Relaxed surfaces of PbZr15O32 (P1)

Miller indices refer to the conventional cell with roughly a = 8.6 Å, b = 8.6 Å, c = 9.6 Å, alpha = 110.9°, beta = 108.1°, gamma = 104.8°. A slab's termination, or an adsorbate's site, needn't be the most stable one. Unless it was free, the lattice is the bulk crystal's, which may come from another functional.

A (111) slab (128 O, 4 Pb and 60 Zr atoms), relaxed in r2SCAN with the first 80 atoms held:
192
Lattice="13.631 0 0 6.5263 13.1751 0 0 0 27.0896" pbc="T T F"
O 5.013 5.075 11.309
O 11.83 5.081 11.287
O 8.28 11.645 11.267
O 15.075 11.648 11.289
Zr 1.506 0.7 11.636
Zr 8.256 0.706 11.624
Zr 4.752 7.311 11.639
Zr 11.566 7.296 11.628
O 1.678 2.747 11.802
O 8.497 2.748 11.807
O 4.94 9.34 11.791
O 11.759 9.336 11.797
Zr 6.529 3.649 11.891
Zr 13.352 3.675 11.911
Zr 9.787 10.243 11.865
Zr 16.598 10.241 11.899
Zr 6.279 10.907 12.035
Zr 13.08 10.903 12.046
Zr 3.002 4.316 12.056
Zr 9.806 4.334 12.051
O 7.845 5.232 12.153
O 14.665 5.233 12.171
O 11.111 11.808 12.155
O 17.947 11.766 12.177
Zr 4.78 0.674 12.323
Pb 11.57 0.71 12.286
Zr 8.044 7.271 12.319
Zr 14.858 7.275 12.305
O 7.771 9.495 12.648
O 4.525 2.915 12.654
O 11.344 2.966 12.657
O 14.601 9.501 12.66
O 3.24 6.337 12.822
O 10.044 6.344 12.832
O 6.566 12.889 12.843
O 13.301 12.917 12.84
O 2.821 0.54 13.221
O 9.562 0.54 13.232
O 6.071 7.132 13.22
O 12.891 7.133 13.209
O 6.723 3.281 13.906
O 13.539 3.282 13.917
O 9.913 9.835 13.858
O 16.805 9.847 13.912
O 2.747 4.061 14.285
O 9.559 4.072 14.297
O 6.011 10.641 14.303
O 12.861 10.664 14.295
O 15.1 7.485 14.446
O 5.018 0.921 14.466
O 11.833 0.915 14.487
O 8.264 7.488 14.468
Zr 4.755 3.135 14.807
Zr 11.572 3.15 14.818
Zr 7.971 9.721 14.803
Zr 14.852 9.715 14.815
O 4.948 5.176 14.976
O 11.76 5.179 14.969
Zr 16.607 6.082 15.044
O 8.212 11.763 14.986
O 15.025 11.762 14.98
Zr 9.787 6.081 15.077
Zr 13.068 12.69 15.09
Zr 19.875 12.664 15.07
Zr 2.995 0.174 15.23
Zr 9.822 0.155 15.234
Zr 6.269 6.743 15.225
Zr 13.098 6.747 15.214
O 1.034 1.072 15.332
O 7.854 1.073 15.349
O 4.3 7.648 15.333
O 11.136 7.606 15.356
Zr 8.047 3.115 15.484
Zr 14.863 3.111 15.498
Pb 11.285 9.724 15.464
Zr 18.126 9.689 15.501
O 7.79 5.341 15.839
O 14.59 5.335 15.827
O 17.871 11.93 15.833
O 11.059 11.981 15.836
O 3.2 4.959 7.444
O 10.178 4.952 7.584
O 6.606 11.545 7.576
O 13.422 11.552 7.58
O 6.409 5.825 7.995
O 13.161 5.819 8.016
O 9.608 12.41 8.014
O 16.43 12.389 8.004
O 1.556 2.557 8.092
O 8.417 2.567 8.06
O 4.847 9.191 8.096
O 11.667 9.165 8.087
Zr 15.148 4.852 8.442
O 5.259 0.378 8.537
O 12.08 0.377 8.513
Zr 8.414 4.831 8.453
O 8.531 6.973 8.491
Zr 11.659 11.44 8.454
Zr 18.467 11.424 8.452
O 4.678 2.737 8.595
O 15.332 6.975 8.566
Zr 3.227 1.174 8.72
Zr 10.063 1.18 8.678
O 11.464 2.774 8.664
Zr 6.529 7.8 8.735
Zr 13.324 7.779 8.725
O 7.913 9.371 8.683
O 14.719 9.375 8.666
Pb 4.714 4.858 8.92
Zr 6.628 1.888 8.97
Zr 13.415 1.89 8.984
Zr 11.566 4.84 9.015
Zr 9.879 8.481 8.978
Zr 16.674 8.498 8.992
Zr 8.001 11.44 8.993
Zr 14.822 11.435 9.002
O 1.258 0.441 9.529
O 8.062 0.439 9.511
O 11.338 7.039 9.521
O 4.532 7.079 9.519
O 6.822 3.834 9.711
O 13.554 3.867 9.708
O 10.028 10.455 9.687
O 16.827 10.462 9.71
O 6.043 11.282 10.049
O 2.724 4.661 10.065
O 9.605 4.698 10.058
O 12.855 11.277 10.055
O 10.223 0.931 10.65
O 3.485 0.934 10.702
O 6.75 7.534 10.705
O 13.552 7.533 10.704
O 6.295 1.611 11.091
O 13.148 1.633 11.097
O 9.561 8.205 11.08
O 16.374 8.216 11.093
O 3.233 2.201 16.032
O 10.054 2.196 16.025
O 13.389 8.743 16.043
O 6.49 8.77 16.042
O 6.056 2.891 16.415
O 12.863 2.89 16.423
O 9.242 9.47 16.446
O 16.147 9.478 16.424
O 3.121 5.709 17.024
O 10.023 5.675 17.064
O 6.472 12.282 17.063
O 13.288 12.283 17.069
O 6.064 6.529 17.447
O 12.854 6.518 17.424
O 9.288 13.125 17.422
O 16.115 13.118 17.413
O 15.08 3.348 17.595
O 8.283 3.362 17.592
O 11.545 9.966 17.615
O 18.366 9.968 17.598
Zr 2.919 1.917 18.136
Zr 9.747 1.916 18.125
Zr 8.082 5.557 18.119
Zr 14.84 5.555 18.091
Zr 6.211 8.539 18.146
Zr 13.019 8.494 18.128
Zr 11.322 12.145 18.135
Zr 18.134 12.144 18.117
O 4.901 1.023 18.385
O 11.703 1.035 18.428
Zr 6.306 2.597 18.392
Zr 13.1 2.624 18.403
O 8.158 7.625 18.425
Zr 9.551 9.218 18.416
Zr 16.354 9.225 18.405
O 14.96 7.63 18.455
O 11.075 3.427 18.61
O 14.343 10.025 18.611
O 4.301 3.349 18.688
Zr 11.233 5.547 18.664
Pb 4.439 5.567 18.722
O 7.529 10.021 18.666
Zr 14.488 12.141 18.667
Zr 7.667 12.158 18.67
O 1.128 1.226 19.039
O 7.954 1.228 19.026
O 11.213 7.83 19.018
O 6.493 4.557 19.115
O 13.247 4.572 19.102
O 4.409 7.902 19.053
O 9.712 11.18 19.106
O 16.522 11.181 19.098
O 9.468 5.461 19.546
O 12.719 12.044 19.55
O 19.526 12.049 19.539
O 16.169 5.398 19.582

A (-311) slab (128 O, 4 Pb and 60 Zr atoms), relaxed in r2SCAN with the first 80 atoms held:
192
Lattice="14.7142 0 0 -6.2627 13.5955 0 0 0 25.9605" pbc="T T F"
O 6.803 1.547 10.836
O 3.687 8.343 10.834
O -3.678 8.351 10.843
O -0.562 1.574 10.9
O 2.898 0.506 11.014
O 10.244 0.503 11.031
O -0.229 7.306 11.019
O 7.117 7.348 10.99
Zr 4.809 1.479 11.385
Zr 12.142 1.491 11.424
Zr 1.695 8.268 11.376
Zr 9.042 8.294 11.38
Zr 8.719 1.948 11.454
Zr 1.374 1.957 11.473
Zr -1.766 8.751 11.471
Zr 5.587 8.772 11.473
Zr 3.529 4.675 11.617
Zr 10.912 4.678 11.623
Zr 0.438 11.505 11.611
Zr 7.782 11.487 11.632
Zr 0.103 5.167 11.7
Pb 7.427 5.186 11.705
Zr -3.009 11.96 11.711
Zr 4.343 11.966 11.705
O 2.012 6.123 12.062
O 9.399 6.156 12.07
O -1.109 12.949 12.06
O 6.247 12.939 12.085
O -1.888 5.102 12.248
O 5.403 5.077 12.309
O -5.007 11.883 12.256
O 2.347 11.905 12.25
O 3.247 2.706 12.488
O 10.622 2.707 12.496
O 0.137 9.51 12.455
O 7.479 9.519 12.489
O 0.382 3.417 12.742
O -2.761 10.198 12.744
O 4.591 10.209 12.741
O 7.766 3.367 12.753
O 0.936 0.926 13.212
O 8.281 0.927 13.207
O -2.2 7.723 13.208
O 5.167 7.726 13.21
O 2.319 8.365 13.421
O 5.397 1.623 13.46
O 12.761 1.616 13.474
O 9.621 8.407 13.45
O 0.043 6.029 13.69
O -3.073 12.825 13.688
O 4.276 12.832 13.697
O 7.392 6.055 13.754
O 0.357 11.829 13.844
O 3.485 4.984 13.884
O 10.853 4.988 13.868
O 7.726 11.787 13.873
Zr -1.95 5.961 14.239
Zr -5.065 12.75 14.23
Zr 2.282 12.775 14.234
Zr 5.382 5.973 14.278
Zr 1.959 6.43 14.307
Zr 9.329 6.438 14.327
Zr 6.189 13.233 14.325
Zr -1.173 13.254 14.327
Zr -0.059 2.391 14.465
Zr 7.285 2.373 14.486
Zr -3.231 9.157 14.471
Zr 4.152 9.16 14.477
Zr 11.208 2.846 14.565
Zr 3.846 2.853 14.559
Zr 8.058 9.648 14.554
Pb 0.668 9.668 14.559
O -1.606 3.836 14.913
O 5.75 3.825 14.938
O -4.748 10.604 14.915
O 2.639 10.637 14.924
O 1.85 2.791 15.104
O 9.21 2.769 15.11
O 6.066 9.584 15.102
O -1.357 9.559 15.163
O 0.776 5.589 7.602
O 8.113 5.578 7.582
O -2.363 12.371 7.607
O 4.992 12.364 7.599
O -5.264 13.006 7.815
O 10.45 3.74 7.924
O 3.103 3.756 7.934
O -2.16 6.285 7.879
O 5.199 6.281 7.876
O -0.047 10.513 7.947
O 7.316 10.478 7.935
O 2.051 13.052 7.86
O -0.752 2.928 8.077
O 6.625 2.85 8.12
O -3.859 9.646 8.126
O 3.489 9.65 8.125
Zr 1.128 3.88 8.537
Zr 8.472 3.859 8.524
Zr 5.333 10.654 8.541
Zr 4.864 4.29 8.619
Zr 12.206 4.291 8.619
Zr -2.033 10.661 8.553
Zr 9.086 11.029 8.601
Zr 1.719 11.059 8.61
Zr 2.905 0.036 8.815
Zr 10.209 0.002 8.783
Pb 14.214 0.781 8.8
Zr -0.234 6.841 8.805
Zr 7.139 6.864 8.77
Zr 6.895 0.795 8.87
Zr 3.783 7.587 8.876
Zr 11.141 7.583 8.884
O 1.503 1.689 9.166
O 8.806 1.652 9.195
O -1.672 8.469 9.223
O 5.683 8.479 9.2
O 4.836 0.764 9.273
O 12.123 0.752 9.3
O 1.714 7.555 9.274
O 9.07 7.567 9.258
O -0.526 5.041 9.713
O 6.852 5.034 9.668
O -3.649 11.822 9.721
O 3.683 11.816 9.719
O 3.866 5.718 9.896
O 11.217 5.725 9.896
O 8.105 12.449 9.881
O 0.728 12.518 9.881
O 4.591 3.275 10.39
O 11.933 3.273 10.387
O 1.451 10.068 10.389
O 8.81 10.064 10.391
O 1.643 3.935 10.587
O 9.039 3.896 10.558
O -1.481 10.734 10.605
O 5.864 10.742 10.598
O 7.012 0.397 15.349
O 14.383 0.399 15.336
O 11.225 7.184 15.347
O 3.884 7.182 15.361
O 4.073 1.067 15.554
O 11.415 1.057 15.557
O 0.967 7.811 15.567
O 8.306 7.864 15.564
O 1.662 5.414 16.054
O 9.023 5.409 16.058
O -1.439 12.203 16.055
O 5.887 12.225 16.069
O -1.321 6.106 16.232
O 6.055 6.098 16.247
O -4.321 12.814 16.176
O 2.915 12.887 16.225
O -0.184 2.69 16.733
O 7.194 2.662 16.73
O 3.812 3.575 16.684
O 11.172 3.577 16.666
O -3.311 9.457 16.75
O 4.061 9.456 16.723
O 8.032 10.386 16.657
O 0.68 10.369 16.76
Zr 1.766 3.581 17.049
Zr 9.108 3.539 17.06
Zr -1.403 10.346 17.121
Zr 5.969 10.347 17.058
Zr -4.733 11.086 17.113
Zr -1.613 4.313 17.15
Zr 5.769 4.295 17.156
Zr 2.626 11.09 17.163
Zr 3.782 0.02 17.315
Zr 11.074 0.054 17.322
Zr 8.027 6.849 17.329
Zr 7.519 0.466 17.406
Zr 0.663 6.861 17.35
Zr -2.942 7.27 17.404
Zr 4.422 7.266 17.416
Pb 0.088 0.544 17.517
O 2.066 1.489 17.802
O 9.371 1.471 17.812
O -1.114 8.268 17.847
O 6.252 8.281 17.82
O 5.552 0.605 17.996
O 2.435 7.391 18.021
O 9.785 7.398 18.007
O 12.762 0.674 18.121
O 7.684 4.849 18.069
O 0.324 4.872 18.068
O -2.774 11.639 18.093
O 4.533 11.644 18.068
O 4.756 5.55 18.351
O 12.097 5.558 18.35
O 9.018 12.318 18.399
O 1.635 12.368 18.356

A (1-31) slab (128 O, 4 Pb and 60 Zr atoms), relaxed in r2SCAN with the first 80 atoms held:
192
Lattice="14.7029 0 0 6.2513 13.5954 0 0 0 26.0154" pbc="T T F"
O 4.709 4.162 10.81
O 12.1 4.154 10.85
O 7.872 10.966 10.861
O 15.214 10.968 10.852
O 8.214 5.221 11.009
O 15.545 5.208 11.039
O 11.31 12.019 11.036
O 18.656 12.004 11.026
Zr 2.743 4.234 11.406
Zr 10.122 4.225 11.396
Zr 5.869 11.043 11.398
Zr 13.223 11.064 11.415
Pb 6.673 3.775 11.526
Zr 14.015 3.768 11.489
Zr 9.787 10.554 11.481
Zr 17.129 10.552 11.477
Zr 1.497 1.035 11.619
Zr 8.861 1.024 11.641
Zr 4.621 7.833 11.64
Zr 5.401 0.55 11.717
Zr 12.762 0.572 11.715
Zr 15.889 7.345 11.736
Zr 8.526 7.356 11.721
Zr 11.95 7.823 11.68
O 6.213 13.192 12.01
O 3.093 6.374 12.094
O 10.428 6.368 12.091
O 13.569 13.187 12.085
O 3.407 0.614 12.265
O 10.763 0.623 12.273
O 6.535 7.416 12.266
O 13.887 7.407 12.261
O 8.594 3.001 12.521
O 15.897 3.005 12.503
O 11.659 9.81 12.517
O 19.025 9.809 12.504
O 16.14 9.111 12.745
O 5.63 2.279 12.803
O 13.015 2.321 12.759
O 8.787 9.107 12.758
O 13.576 4.798 13.226
O 9.352 11.585 13.223
O 16.685 11.594 13.212
O 6.162 4.825 13.29
O 3.328 4.1 13.482
O 10.705 4.104 13.476
O 6.474 10.882 13.467
O 13.811 10.925 13.471
O 8.463 6.488 13.708
O 15.823 6.486 13.716
O 11.6 13.269 13.706
O 18.912 13.277 13.666
O 1.463 0.741 13.865
O 8.793 0.728 13.895
O 4.559 7.539 13.892
O 11.905 7.524 13.882
Zr 3.035 6.074 14.337
Zr 10.378 6.072 14.333
Zr 6.472 6.585 14.27
Zr 13.821 6.563 14.254
Zr 13.516 12.884 14.345
Zr 9.622 13.34 14.252
Zr 16.946 13.35 14.262
Pb 6.173 12.89 14.382
Zr 5.199 3.343 14.536
Zr 12.573 3.354 14.496
Zr 8.361 10.139 14.497
Zr 15.7 10.151 14.475
Zr 1.775 2.876 14.577
Zr 9.138 2.865 14.592
Zr 4.901 9.665 14.573
Zr 12.262 9.688 14.571
O 3.677 1.888 14.947
O 6.818 8.707 14.941
O 14.165 8.712 14.866
O 11.045 1.895 14.95
O 7.135 2.928 15.117
O 14.487 2.937 15.122
O 10.263 9.738 15.128
O 17.61 9.729 15.121
O 6.051 0.147 7.61
O 13.421 0.14 7.626
O 9.2 6.939 7.612
O 16.578 6.933 7.624
O 13.631 6.24 7.869
O 6.254 6.283 7.873
O 11.409 8.925 7.873
O 9.388 13.041 7.891
O 16.738 13.048 7.897
O 1.028 2.001 7.952
O 8.385 1.967 7.958
O 4.173 8.807 7.96
O 4.536 2.856 8.125
O 11.902 2.853 8.142
O 7.68 9.665 8.144
O 15.071 9.673 8.111
Zr 6.378 1.861 8.546
Zr 2.791 1.447 8.616
Zr 10.152 1.449 8.622
Zr 13.74 1.86 8.552
Zr 5.938 8.249 8.635
Pb 13.293 8.306 8.569
Zr 16.916 8.637 8.563
Zr 9.518 8.662 8.559
Zr 8.179 5.687 8.783
Zr 15.558 5.681 8.826
Zr 11.304 12.478 8.811
Zr 18.661 12.478 8.822
Zr 4.837 4.946 8.866
Zr 12.175 4.945 8.909
Zr 7.964 11.73 8.902
Zr 15.313 11.758 8.907
O 6.746 4.063 9.111
O 14.098 4.074 9.205
O 17.213 10.842 9.219
O 10.118 4.941 9.289
O 2.773 4.953 9.292
O 9.859 10.862 9.256
O 5.896 11.746 9.291
O 13.256 11.768 9.285
O 4.773 0.689 9.73
O 12.122 0.686 9.732
O 7.891 7.478 9.729
O 15.307 7.485 9.745
O 1.791 0.009 9.893
O 4.922 6.801 9.906
O 12.228 6.767 9.937
O 15.408 13.593 9.917
O 2.516 2.449 10.398
O 9.882 2.439 10.409
O 5.66 9.244 10.418
O 12.949 9.284 10.447
O 6.947 1.766 10.603
O 14.283 1.811 10.605
O 10.052 8.576 10.623
O 17.44 8.582 10.621
O 4.938 5.34 15.387
O 12.287 5.327 15.361
O 8.126 12.123 15.393
O 15.428 12.118 15.375
O 9.353 4.66 15.57
O 16.715 4.659 15.574
O 19.803 11.424 15.632
O 12.484 11.473 15.576
O 6.971 0.31 16.081
O 10.069 7.108 16.067
O 17.425 7.107 16.069
O 14.253 0.329 16.157
O 7.117 6.432 16.254
O 14.461 6.38 16.264
O 10.263 13.227 16.253
O 17.584 13.225 16.257
O 1.752 2.155 16.69
O 9.11 2.154 16.7
O 5.125 3.061 16.747
O 4.884 8.928 16.695
O 12.2 8.982 16.677
O 12.483 3.069 16.756
O 15.598 9.848 16.758
O 8.25 9.852 16.756
Zr 7.046 2.187 17.083
Zr 14.4 2.2 17.101
Zr 17.559 8.948 17.08
Zr 10.153 8.979 17.092
Zr 3.696 1.423 17.16
Zr 11.059 1.431 17.165
Zr 6.835 8.221 17.173
Zr 9.091 5.673 17.342
Zr 16.428 5.665 17.342
Pb 14.176 8.298 17.306
Zr 12.213 12.479 17.347
Zr 12.837 5.243 17.396
Zr 5.48 5.261 17.432
Zr 8.605 12.049 17.446
Zr 15.955 12.072 17.433
Zr 19.533 12.451 17.409
O 7.313 4.244 17.833
O 14.673 4.238 17.847
O 17.783 11.039 17.839
O 10.425 11.042 17.852
O 3.496 5.112 18.016
O 10.85 5.115 18.01
O 6.612 11.902 18.046
O 13.976 11.921 18.026
O 5.625 0.876 18.087
O 12.961 0.868 18.12
O 8.749 7.664 18.097
O 16.205 7.656 18.165
O 2.682 0.177 18.362
O 10.042 0.176 18.37
O 5.819 6.971 18.372
O 13.075 6.94 18.454

A (01-2) slab (96 O, 3 Pb and 45 Zr atoms), relaxed in r2SCAN with the first 70 atoms held:
144
Lattice="8.5909 0 0 -1.195 14.6656 0 0 0 29.7234" pbc="T T F"
Zr 3.445 10.532 11.708
O 1.795 2.957 12.031
O 1.222 10.292 12.042
O 5.153 14.01 12.017
O 3.26 5.046 12.127
O 5.727 6.62 12.06
O 2.671 12.388 12.119
Zr 3.64 7.076 12.193
Zr 3.045 14.419 12.167
O 8.391 0.799 12.488
O 7.807 8.106 12.537
O 5.759 3.765 12.702
O 5.159 11.107 12.706
Zr 1.311 4.824 13.027
Zr 0.707 12.161 13.02
O 3.711 1.642 13.12
O 1.693 6.859 13.094
O 1.089 14.195 13.072
O 7.795 5.24 13.202
O 3.145 8.965 13.161
O 7.188 12.589 13.203
Zr 1.499 1.38 13.484
Zr 0.922 8.728 13.501
Zr 6.615 7.053 13.979
Zr 6.037 14.375 13.97
O 0.372 3.188 14.276
O 4.387 6.819 14.326
O -0.241 10.527 14.269
O 3.799 14.122 14.293
O 6.511 1.594 14.363
Zr 6.872 3.639 14.437
O 5.851 8.913 14.391
Zr 6.238 10.945 14.449
O 2.392 4.662 14.77
O 1.79 12 14.759
O 0.357 0.289 14.97
O -0.246 7.633 14.969
Pb 4.487 1.393 15.268
Zr 3.888 8.693 15.288
O 4.274 10.722 15.343
O 4.927 3.46 15.367
O 6.343 5.5 15.432
O 5.73 12.821 15.429
O 2.35 1.752 15.463
O 1.786 9.102 15.453
Zr 4.092 5.273 15.781
Zr 3.503 12.58 15.777
Zr 1.229 3.569 16.239
Zr 0.632 10.906 16.218
O 2.937 7.047 16.548
O 7.597 3.33 16.573
O 6.975 10.66 16.562
O 2.315 14.323 16.591
Zr 1.424 0.113 16.724
O 0.455 5.425 16.651
Zr 0.829 7.456 16.698
O -0.151 12.749 16.658
O 4.98 8.502 17.019
O 5.591 1.143 17.068
O 2.943 4.144 17.237
O 2.348 11.468 17.233
Zr 7.082 5.198 17.551
O 7.464 7.232 17.603
Zr 6.49 12.527 17.558
O 6.873 14.562 17.625
O 0.928 2.002 17.692
O 4.972 5.626 17.734
O 0.3 9.345 17.651
O 4.384 12.943 17.733
Zr 6.679 9.083 18.015
O 4.545 2.727 7.762
O 3.948 10.063 7.766
O 2.371 0.321 7.979
O 1.775 7.642 7.975
O 4.295 6.435 8.319
O 3.712 13.781 8.338
Zr 3.922 4.415 8.605
Zr 3.338 11.758 8.613
Zr 4.078 0.923 8.73
O 1.773 4.732 8.734
Zr 3.48 8.245 8.712
O 1.2 12.079 8.732
Zr 0.873 6.655 9.43
Zr 0.251 14.029 9.433
O 0.017 8.643 9.705
O 0.573 1.289 9.755
O 7.324 6.406 9.81
O 3.1 2.788 9.856
O 2.52 10.119 9.871
O 6.694 13.808 9.859
Zr 0.523 10.617 10.045
Zr 1.088 3.25 10.06
O 5.136 4.377 10.223
O 4.527 11.721 10.244
O 2.471 7.276 10.476
O 7.029 10.46 10.537
O 1.862 14.61 10.474
O 7.6 3.044 10.598
O 5.236 1.333 10.748
Pb 6.71 8.307 10.695
O 4.599 8.646 10.744
Zr 7.329 0.94 10.773
O 0.542 5.072 11.002
O -0.052 12.424 10.996
Zr 6.918 4.902 11.221
Zr 6.303 12.26 11.219
Zr 4.083 3.19 11.67
Zr 7.255 1.781 18.056
Zr 4.403 0.054 18.54
Zr 3.821 7.373 18.525
O 1.603 7.184 18.748
O 0.987 14.551 18.756
Zr 3.433 11.377 18.948
O 6.087 3.607 18.962
Zr 3.996 4.016 18.96
O 5.508 10.957 18.967
O 3.178 9.264 19.135
O 3.722 1.91 19.153
O -0.329 4.989 19.244
O -0.904 12.337 19.255
O 6.191 0.58 19.507
O 5.594 7.895 19.489
Zr 1.641 1.7 19.682
Pb 1.083 9.062 19.79
O 8.224 2.16 19.876
O 3.435 5.81 19.877
O 7.581 9.486 19.886
O 2.824 13.16 19.875
O 2.159 3.662 19.972
O 1.648 11.062 20.059
Zr 1.283 5.576 20.288
Zr 0.666 12.956 20.323
O 0.963 0.223 21.02
Zr 7.24 4.015 20.996
Zr 6.641 11.341 20.992
Zr 7.403 0.522 21.123
O 0.302 7.477 21.059
Zr 6.757 7.84 21.13
O 6.391 5.813 21.386
O 5.824 13.167 21.372
O 0.35 4.625 21.747
O -0.251 11.945 21.753
O 6.774 2.211 21.965
O 6.134 9.543 21.957
